Relaxed structures from a DFT study of SiMe3(NHSiMe3) adsorbed on bare monoclinic WO3(001)

They can include metastable forms and reference structures, such as a clean host or a free molecule. Learned potentials proposed many of the starting structures, and made any amorphous part.

A slab (C6H19NO96Si2W32, net moment 1.9 μB), relaxed in r2SCAN+rVV10 with the first 64 atoms held:
156
Lattice="10.4162 0 0 -0.0416 10.4161 0 0 0 40" pbc="T T F"
O 4.424 1.112 5
O 9.318 1.441 5.007
O 9.612 6.32 5
O 4.089 6.649 5.007
W 4.149 1.048 6.661
W 9.277 1.123 6.662
O 8.126 4.812 6.746
O 2.88 4.854 6.699
W 4.048 6.331 6.662
W 9.336 6.256 6.661
O 2.897 10.02 6.746
O 8.067 10.062 6.699
O 2.665 2.281 6.782
O 5.561 5.127 6.781
O 7.852 7.489 6.782
O 0.332 10.335 6.781
O 7.856 2.3 7.171
O 0.109 2.528 7.24
O 5.28 2.561 7.194
O 0.368 5.108 7.168
O 2.628 7.508 7.171
O 5.297 7.737 7.24
O 0.051 7.769 7.194
O 5.555 10.316 7.168
W 1.564 3.659 7.407
W 6.673 3.763 7.408
W 6.751 8.867 7.407
W 1.444 8.971 7.408
O 9.296 0.739 8.964
O 3.805 1.02 8.976
O 4.067 5.947 8.964
O 8.992 6.228 8.976
O 1.916 3.687 9.095
O 6.723 4.072 9.104
O 7.103 8.895 9.095
O 1.494 9.28 9.104
W 4.215 0.994 10.665
W 9.344 1.102 10.664
O 0.459 2.131 10.727
O 5.624 2.179 10.667
O 8.207 2.538 10.728
O 0.05 4.708 10.725
W 9.402 6.202 10.665
W 4.115 6.31 10.664
O 5.646 7.339 10.727
O 0.395 7.387 10.667
O 2.978 7.746 10.728
O 5.237 9.916 10.725
O 3.039 2.491 11.233
O 5.211 4.751 11.222
O 2.626 5.152 11.223
O 8.226 7.699 11.233
O -0.018 9.959 11.222
O 7.813 10.36 11.223
W 1.601 3.622 11.293
W 6.707 3.693 11.293
O 7.883 5.107 11.284
W 6.788 8.83 11.293
W 1.478 8.902 11.293
O 2.654 10.315 11.284
O 4.554 1.029 12.857
O 9.432 1.367 12.868
O 9.741 6.237 12.857
O 4.203 6.575 12.868
O 6.753 3.26 13.005
O 1.226 3.582 12.99
O 1.519 8.468 12.977
O 6.409 8.797 12.988
W 4.226 0.986 14.566
W 9.47 0.976 14.561
O 3.057 4.736 14.62
W 4.198 6.218 14.569
W 9.438 6.242 14.569
O 8.245 9.947 14.613
O 0.491 10.281 14.626
O 2.743 2.12 14.678
O 8.302 4.69 14.679
O 5.715 5.074 14.655
O 7.928 7.34 14.651
O 3.092 9.894 14.655
W 6.832 3.578 15.015
O 7.948 2.112 15.115
O 5.321 2.499 15.101
O 0.468 5.092 15.104
O 2.729 7.308 15.125
O 0.086 7.701 15.114
O 5.664 10.306 15.116
O 0.139 2.431 15.168
W 1.607 3.602 15.2
O 5.332 7.646 15.165
W 1.613 8.808 15.192
W 6.799 8.81 15.207
O 9.475 0.557 16.752
O 3.921 0.971 16.799
O 4.269 5.795 16.767
O 9.041 6.158 16.764
O 1.91 3.592 16.916
O 6.812 3.889 16.921
O 7.13 8.783 16.918
O 1.63 9.125 16.902
W 9.461 0.877 18.44
W 4.163 0.965 18.501
W 4.199 6.125 18.453
W 9.364 6.22 18.454
O 7.991 2.129 18.603
O 2.8 7.336 18.645
O 0.138 7.626 18.647
O 0.145 2.37 18.712
W 6.835 3.607 18.722
O 0.384 5.047 18.749
O 5.378 7.559 18.741
O 5.607 10.239 18.723
O 5.376 2.418 18.823
O 2.801 2.132 19.087
O 8.282 4.743 19.079
O 3.04 4.805 19.104
O 5.645 5.017 19.12
O 3.069 9.969 19.11
O 0.399 10.242 19.098
W 1.56 3.587 19.201
O 8.019 7.327 19.153
W 1.606 8.752 19.188
W 6.764 8.795 19.233
O 8.239 10.03 19.165
H 9.114 3.143 20.715
O 7.045 3.257 20.922
O 1.318 3.585 20.882
H 4.145 3.753 20.902
O 1.589 8.459 20.857
O 6.503 8.819 20.909
H 5.38 0.934 21.065
H 8.283 1.605 21.16
C 8.327 2.686 21.309
H 3.766 1.562 21.532
H 4.386 5.369 21.549
H 4.112 10.263 21.727
C 4.562 0.859 21.788
C 4.471 4.305 21.779
H 7.222 6.082 22.042
Si 6.185 3.883 22.305
H 8.517 2.88 22.362
H 3.776 4.089 22.592
C 7.163 5.356 22.858
H 8.182 5.117 23.167
H 7.128 10.043 23.305
Si 5.233 1.16 23.508
N 6.168 2.641 23.476
H 6.666 5.849 23.697
C 6.323 10.189 24.027
H 5.773 9.248 24.091
H 6.844 2.728 24.224
H 3.139 2.118 24.425
H 3.221 0.382 24.725
C 3.809 1.303 24.706
H 6.767 10.382 25.007
H 4.16 1.496 25.723
